Relaxed structures from a DFT study of an O vacancy near the interface of SiO2 on GaN(1-100)

They can include metastable forms and reference structures, such as a clean host or a free molecule. Learned potentials proposed many of the starting structures, and made any amorphous part.

A periodic cell (Ga160H8N160O139Si70), relaxed in HSE06:
537
Lattice="12.7344 10.3688 0 -12.7344 10.3688 0 -0.7418 0.9081 25.2844" pbc="T T T"
N -1.838 4.713 0.412
N -1.84 15.078 0.436
Ga 1.384 8.082 0.529
Ga -1.828 2.735 0.595
N 4.575 4.835 0.639
Ga -1.805 7.946 0.637
N -1.878 9.904 0.634
N -11.272 10.036 0.611
N 1.461 10.079 0.583
Ga -1.832 13.117 0.627
N 4.575 15.214 0.641
Ga -1.801 18.298 0.639
Ga 1.396 18.415 0.617
Ga 1.404 2.791 0.69
N -5.017 4.613 0.7
N 1.396 4.746 0.661
Ga -4.996 8.02 0.702
Ga 7.738 8.021 0.695
N 10.852 9.887 0.651
Ga 1.409 13.197 0.731
N -5.02 14.985 0.706
N 1.397 15.14 0.698
Ga -8.18 8.06 0.814
Ga 4.544 8.054 0.779
N -8.112 10.014 0.84
N 4.623 10.013 0.825
Ga -8.141 13.247 0.812
Ga 4.596 13.258 0.816
N -5.038 9.988 0.916
N 7.699 9.99 0.906
Ga -5.003 13.07 0.949
Ga 7.734 13.068 0.946
Ga -0.217 0.239 1.501
Ga -3.393 5.369 1.541
Ga -0.249 5.436 1.459
Ga -0.213 10.623 1.494
Ga -0.255 15.805 1.486
N -0.224 2.19 1.575
Ga 2.963 5.491 1.584
N -3.386 7.318 1.624
N -0.174 7.393 1.553
N 2.898 7.437 1.635
N -0.223 12.571 1.591
Ga -3.397 15.738 1.551
Ga 2.975 15.86 1.611
N -3.391 17.685 1.625
N -0.188 17.755 1.592
Ga -6.56 5.429 1.656
Ga 6.17 5.429 1.655
N -6.572 7.372 1.694
N 6.151 7.373 1.676
Ga -3.386 10.585 1.724
Ga 9.349 10.583 1.723
Ga -9.749 10.652 1.699
Ga 2.988 10.66 1.688
N -3.335 12.529 1.74
N 9.408 12.529 1.726
N -9.754 12.602 1.689
N 2.99 12.612 1.703
N 2.924 17.799 1.685
Ga -6.587 10.64 1.845
Ga 6.147 10.638 1.836
N -6.621 12.578 1.841
N 6.117 12.577 1.84
N -0.229 4.795 3.339
Ga -0.224 2.829 3.413
N -3.385 4.779 3.415
N 2.969 4.819 3.426
Ga -0.198 8.012 3.401
N -0.206 9.978 3.368
Ga -0.225 13.199 3.431
N -3.386 15.148 3.424
N -0.23 15.162 3.362
N 2.973 15.185 3.447
Ga -0.205 18.382 3.428
N -0.207 20.346 3.379
Ga -3.361 2.826 3.521
Ga 2.966 2.861 3.504
Ga -9.792 8.031 3.512
Ga -6.574 8.002 3.53
Ga -3.381 7.974 3.463
Ga 2.934 8.03 3.476
Ga 6.154 8.002 3.515
Ga 9.351 7.975 3.463
N -3.381 9.933 3.525
N 9.352 9.933 3.525
N -9.769 9.987 3.507
N 2.964 9.987 3.493
Ga -3.365 13.195 3.532
Ga 2.972 13.229 3.519
N -6.581 15.175 3.496
N 6.155 15.173 3.498
N -6.586 9.952 3.618
N 6.148 9.951 3.609
Ga -6.585 13.226 3.613
Ga 6.152 13.223 3.612
Ga -1.787 5.424 4.34
Ga 1.351 5.434 4.333
Ga 1.352 15.803 4.348
N -1.771 2.186 4.41
N 1.356 2.212 4.379
Ga -4.963 5.424 4.391
Ga 4.545 5.447 4.396
N -8.192 7.391 4.431
N -4.967 7.369 4.421
N -1.77 7.374 4.377
N 1.355 7.386 4.398
N 4.531 7.393 4.409
N 7.76 7.37 4.414
Ga -11.383 10.623 4.375
Ga -1.77 10.594 4.38
Ga 1.353 10.622 4.368
Ga 10.963 10.596 4.382
N -1.774 12.552 4.419
N 1.358 12.579 4.387
N 7.778 12.559 4.449
Ga -4.966 15.794 4.393
Ga -1.79 15.792 4.354
Ga 4.551 15.815 4.408
N -1.779 17.742 4.39
N 1.354 17.754 4.417
Ga -8.195 10.621 4.463
Ga -4.962 10.599 4.456
Ga 4.539 10.617 4.455
Ga 7.77 10.598 4.452
N -8.199 12.576 4.46
N -4.961 12.559 4.455
N 4.541 12.573 4.466
Ga -1.793 2.832 6.235
Ga 1.362 2.839 6.218
N -4.971 4.787 6.232
N -1.797 4.79 6.194
N 1.363 4.795 6.186
N 4.558 4.799 6.235
Ga -1.776 8.01 6.225
Ga 1.369 8.019 6.238
N -11.367 9.977 6.216
N -1.783 9.964 6.222
N 1.367 9.976 6.209
N 10.951 9.965 6.223
Ga -1.794 13.2 6.244
Ga 1.362 13.206 6.225
N -4.972 15.156 6.234
N -1.798 15.156 6.205
N 1.363 15.163 6.199
N 4.56 15.166 6.245
Ga -1.78 18.379 6.234
Ga -8.188 8.02 6.271
Ga -4.974 8.011 6.259
Ga 4.542 8.018 6.255
Ga 7.758 8.011 6.253
N -8.189 9.971 6.279
N -4.974 9.963 6.279
N 4.543 9.969 6.271
N 7.759 9.963 6.274
Ga -8.183 13.213 6.276
Ga -4.968 13.201 6.277
Ga 4.553 13.212 6.28
Ga 7.768 13.201 6.272
Ga 1.369 18.389 6.253
Ga -0.217 5.428 7.142
Ga 2.949 5.434 7.132
N -9.786 12.567 7.147
Ga -6.571 15.797 7.148
Ga 2.951 15.802 7.142
N -0.215 2.194 7.154
Ga -3.375 5.422 7.152
N -6.584 7.379 7.168
N -3.365 7.375 7.154
N -0.198 7.38 7.196
N 2.949 7.386 7.191
N 6.145 7.379 7.157
Ga -9.788 10.611 7.165
Ga -6.583 10.608 7.164
Ga -3.369 10.605 7.16
Ga -0.207 10.605 7.157
Ga 2.946 10.609 7.16
Ga 6.149 10.607 7.158
Ga 9.364 10.605 7.156
N -6.573 12.566 7.167
N -3.377 12.562 7.189
N -0.215 12.561 7.162
N 2.949 12.565 7.151
N 6.164 12.565 7.165
N 9.359 12.563 7.181
Ga -3.378 15.79 7.157
Ga -0.218 15.796 7.152
Ga 6.167 15.797 7.153
N -3.37 17.742 7.154
N -0.201 17.749 7.205
N 2.951 17.755 7.204
Ga -0.207 20.975 7.159
Ga -0.224 2.835 8.979
N -3.38 4.784 8.995
N -0.223 4.793 8.986
N 2.953 4.793 8.965
Ga -6.591 8.014 9.007
Ga -3.363 8.015 8.986
Ga 2.954 8.023 9.048
Ga 6.143 8.013 8.996
N -9.781 9.969 8.993
N -6.589 9.964 8.985
N -3.38 9.972 8.992
N -0.206 9.964 8.989
N 2.953 9.969 8.988
N 6.144 9.964 8.979
N 9.354 9.971 8.987
Ga -9.775 13.203 8.97
Ga -6.569 13.207 8.995
Ga -3.39 13.201 9.029
Ga -0.224 13.203 8.988
Ga 2.958 13.204 8.973
Ga 6.166 13.208 8.993
Ga 9.344 13.202 9.019
N -6.563 15.161 8.989
N -3.38 15.151 9
N -0.222 15.161 8.995
N 2.953 15.162 8.974
N 6.173 15.161 8.992
Ga -3.363 18.383 8.984
N -0.206 20.332 8.991
Ga -0.182 8.015 9.051
Ga -0.182 18.383 9.058
Ga 2.954 18.392 9.06
N -1.8 2.2 9.939
N 1.367 2.176 9.86
Ga -4.963 5.405 9.936
Ga 4.557 5.436 9.868
Ga 1.369 5.452 9.901
N -4.969 7.358 9.86
N -1.781 7.367 9.95
N 7.764 7.356 9.852
Ga -11.358 10.578 9.938
Ga -8.185 10.59 9.908
Ga -4.997 10.621 9.875
Ga -1.787 10.607 9.913
Ga 1.377 10.579 9.936
Ga 4.549 10.591 9.902
Ga 7.737 10.622 9.868
Ga 10.946 10.607 9.909
N 1.367 12.545 9.869
N -8.169 12.551 9.868
N 4.565 12.552 9.866
N 7.742 12.579 9.948
Ga -4.966 15.772 9.936
Ga 1.369 15.82 9.911
Ga 4.559 15.806 9.873
Ga -1.805 5.412 9.95
N -8.185 7.388 9.979
N 4.549 7.387 9.966
N -4.994 12.578 9.956
N -1.799 12.568 9.951
Ga -1.805 15.779 9.957
N -1.782 17.734 9.952
N 1.399 7.398 10.071
N 1.398 17.765 10.081
Ga 1.373 2.866 11.637
Ga -4.964 8.031 11.645
Ga 7.775 8.031 11.635
Ga 1.373 13.233 11.649
N 1.358 4.829 11.709
N 4.562 4.795 11.668
N -8.204 9.953 11.726
N -5.016 9.976 11.673
N -1.785 9.953 11.728
N 4.531 9.955 11.72
N 7.722 9.976 11.664
N 10.948 9.951 11.723
Ga -8.179 13.207 11.669
Ga 4.554 13.208 11.666
N 1.358 15.196 11.719
N 4.564 15.165 11.673
Ga -1.794 2.847 11.776
N -4.943 4.774 11.798
N -1.83 4.796 11.804
Ga -8.162 8.018 11.845
Ga -1.779 8.004 11.773
Ga 4.576 8.02 11.828
N -11.353 9.928 11.761
N 1.382 9.93 11.758
Ga -5.021 13.198 11.819
Ga -1.79 13.214 11.791
Ga 7.716 13.2 11.81
N -4.945 15.141 11.799
N -1.828 15.163 11.812
Ga -1.777 18.372 11.775
Ga 1.408 8.009 12.005
Ga 1.408 18.377 12.018
N -9.787 12.587 12.514
N 2.951 12.59 12.522
N -0.167 2.145 12.614
Ga 2.983 5.4 12.64
N -6.487 7.327 12.607
N 6.251 7.328 12.59
N -3.416 7.423 12.648
Ga -3.412 10.578 12.591
Ga 9.323 10.579 12.585
N -3.396 12.512 12.646
N -0.164 12.514 12.64
N 9.338 12.512 12.636
Ga -6.591 15.741 12.644
Ga 6.147 15.739 12.649
Ga 2.985 15.77 12.646
N -3.416 17.788 12.644
Ga -0.213 5.369 12.743
Ga -6.603 10.538 12.667
Ga -0.201 10.543 12.701
Ga 6.134 10.538 12.656
Ga -9.775 10.608 12.716
Ga 2.961 10.609 12.714
N -6.64 12.501 12.735
N 6.095 12.501 12.718
Ga -0.205 20.912 12.694
Ga -3.391 5.442 12.82
Ga -0.213 15.738 12.755
Ga -3.393 15.807 12.821
N -0.245 7.322 12.902
N -0.245 17.692 12.914
N 3.103 7.361 13.077
N 3.097 17.724 13.1
H -3.373 12.78 13.63
H 9.366 12.779 13.62
O 2.884 4.434 14.138
O 2.908 14.808 14.146
Si 0.035 2.765 14.243
O -0.177 4.345 14.244
Si 6.372 7.954 14.236
O -6.652 9.525 14.186
O 6.094 9.523 14.173
O -3.586 9.774 14.187
O 9.15 9.773 14.18
H -9.846 10.274 14.199
H 2.88 10.274 14.196
Si -9.845 13.22 14.155
Si 2.909 13.225 14.164
O -6.758 14.772 14.17
O 5.997 14.765 14.174
Si -3.525 18.55 14.247
Si -6.371 7.956 14.253
Si -3.525 8.182 14.254
O -0.225 9.606 14.271
Si 0.054 13.14 14.268
Si -6.984 13.205 14.337
Si 5.767 13.197 14.324
O -0.168 14.719 14.26
O -0.235 19.983 14.27
Si -0.59 8.07 14.511
Si -0.595 18.448 14.52
O -3.265 5.068 14.607
O -3.268 15.412 14.603
O 1.502 2.295 14.777
Si 3.64 7.466 14.846
O -8.468 12.711 14.814
O 1.525 12.681 14.802
O 4.286 12.71 14.815
O -7.531 7.061 14.937
O 5.213 7.051 14.911
O -4.913 7.599 14.885
O 7.824 7.594 14.877
O -2.136 7.763 14.934
Si 3.623 17.819 14.881
O -2.141 18.128 14.933
O -1.099 1.957 15.058
O -1.044 12.327 15.116
O 6.684 12.522 15.435
O -6.083 12.565 15.482
O 3.715 8.892 15.649
O 0.145 7.358 15.749
O -9.069 8.881 15.678
O 2.837 6.439 15.788
O 2.836 16.785 15.837
O 0.133 17.759 15.777
Si -3.377 4.745 16.178
Si -3.388 15.106 16.177
O -4.828 4.139 16.502
O -4.874 14.591 16.521
Si -1.376 2.328 16.603
O -2.332 3.596 16.623
Si -1.383 12.686 16.649
O -2.39 13.915 16.622
Si 7.25 13.094 16.831
Si -5.505 13.166 16.861
O 8.195 11.866 17.212
O -4.491 12 17.223
O 0.034 2.714 17.27
O -3.174 5.905 17.288
Si -8.858 9.117 17.284
Si 3.938 9.111 17.256
O -3.113 16.256 17.275
Si 2.802 6.378 17.416
Si 0.102 7.54 17.37
O -1.99 11.388 17.383
O 10.742 11.436 17.391
O -0.036 13.1 17.42
Si 0.071 17.949 17.398
Si 2.755 16.745 17.468
O 0.407 9.113 17.585
O 2.822 10.224 17.62
O -9.955 10.252 17.646
O 0.368 19.525 17.607
O 1.27 6.551 17.898
O 3.687 7.642 17.911
O 1.222 16.945 17.929
O -9.117 7.658 17.957
O -7.468 9.584 17.988
O 5.319 9.595 17.971
O 6.246 13.402 18.042
O 3.417 5.038 18.067
O -6.493 13.414 18.099
O -1.232 7.229 18.202
Si -3.397 11.376 18.172
Si 9.349 11.444 18.213
O 3.33 15.402 18.15
O -1.252 17.636 18.246
O -3.812 9.879 18.497
Si 1.488 9.898 18.47
Si -11.306 9.973 18.491
Si -2.606 6.52 18.667
Si -2.611 16.875 18.675
Si 0.437 2.499 18.816
O 9.067 9.992 18.781
Si 0.423 12.771 18.932
O 1.643 3.461 19.136
O 0.899 11.247 19.073
O -11.909 11.331 19.067
O -3.777 17.852 19.213
Si 3.085 4.072 19.332
O -3.732 7.493 19.288
O 1.589 13.785 19.271
O 9.416 12.572 19.37
O 4.121 13.155 19.383
Si 3.06 14.362 19.373
O -3.284 12.274 19.506
Si -7.017 12.949 19.548
Si 5.716 12.957 19.492
O -8.595 13.244 19.497
O 1.92 8.88 19.627
Si -7.117 9.844 19.575
Si 5.658 9.882 19.557
O 1.833 19.363 19.686
O -0.784 2.926 19.759
Si 8.571 8.903 19.85
Si -4.181 8.955 19.76
O -6.728 11.393 19.775
O 6.091 11.421 19.751
O -2.282 5.542 19.94
O -2.298 15.887 19.949
O -5.79 9.007 20.017
O 6.955 9.012 20.035
O -0.769 12.984 19.975
Si -2.121 2.375 20.448
O -8.423 9.56 20.512
O 4.324 9.672 20.468
O 3.047 4.875 20.721
Si -2.142 12.475 20.652
O 6.35 13.805 20.726
Si -9.816 8.776 20.839
Si 2.96 8.863 20.847
O -6.32 13.728 20.791
O 3.161 15.048 20.819
O 3.317 17.605 20.919
O -3.296 9.444 21.039
O 10.937 11.269 20.979
O 3.463 7.386 21.141
O -4.558 5.287 21.165
O 5.49 5.762 21.209
O 9.425 9.124 21.224
O -4.551 15.622 21.179
O 5.497 16.217 21.233
Si -2.958 5.05 21.336
Si -2.955 15.342 21.343
O -2.62 3.473 21.514
O -2.661 13.756 21.518
Si 6.688 15.156 21.542
Si 3.898 16.266 21.534
Si 3.909 5.927 21.551
O -0.678 9.329 21.602
Si -6.031 15.112 21.566
Si -2.026 10.28 21.658
O -0.671 19.342 21.8
Si -2.008 20.275 21.811
O -10.666 9.155 22.149
O 2.036 9.374 22.055
O -2.385 5.76 22.711
Si 0.548 9.508 22.687
O -2.388 16.056 22.728
Si 0.592 19.654 22.802
O 3.524 5.723 23.125
O -12.415 10.869 23.128
O 0.308 11.083 23.07
O 3.497 16.172 23.111
O -2.202 10.564 23.242
O -6.042 15.047 23.19
O 6.691 15.048 23.167
O 10.529 10.418 23.325
O -4.526 11.048 23.846
O 8.215 11.046 23.832
O -4.465 6.599 23.942
O -7.31 11.07 23.903
O 5.431 11.084 23.893
O -10.105 11.26 23.86
O 2.629 11.303 23.863
O -4.455 16.964 23.95
O 0.494 8.614 24.033
Si -2.86 6.473 24.097
O -7.1 6.822 24.145
O 5.633 6.827 24.143
Si -2.85 16.805 24.102
O 0.568 18.799 24.167
Si -5.836 5.851 24.253
Si -3.001 11.448 24.293
Si 9.747 11.404 24.295
Si -11.638 11.656 24.272
Si 1.11 11.752 24.268
Si -5.832 16.228 24.261
O -2.64 2.596 24.376
O 0.787 2.848 24.373
Si 4.043 6.6 24.37
O -2.308 7.938 24.355
O -2.678 13.011 24.396
O 0.836 13.315 24.397
Si 4.043 16.996 24.377
O -2.283 18.265 24.367
O -9.251 8.104 24.534
O 3.452 8.07 24.507
H -5.694 8.735 24.472
H 7.049 8.735 24.465
Si 6.866 11.544 24.549
Si -8.705 11.67 24.515
Si 4.039 11.688 24.51
Si -5.88 11.538 24.56
O -8.661 13.262 24.558
O 4.099 13.279 24.562
O -5.792 13.108 24.677
O 6.964 13.114 24.668
H 0.688 5.966 24.974
H 0.688 16.369 25.013
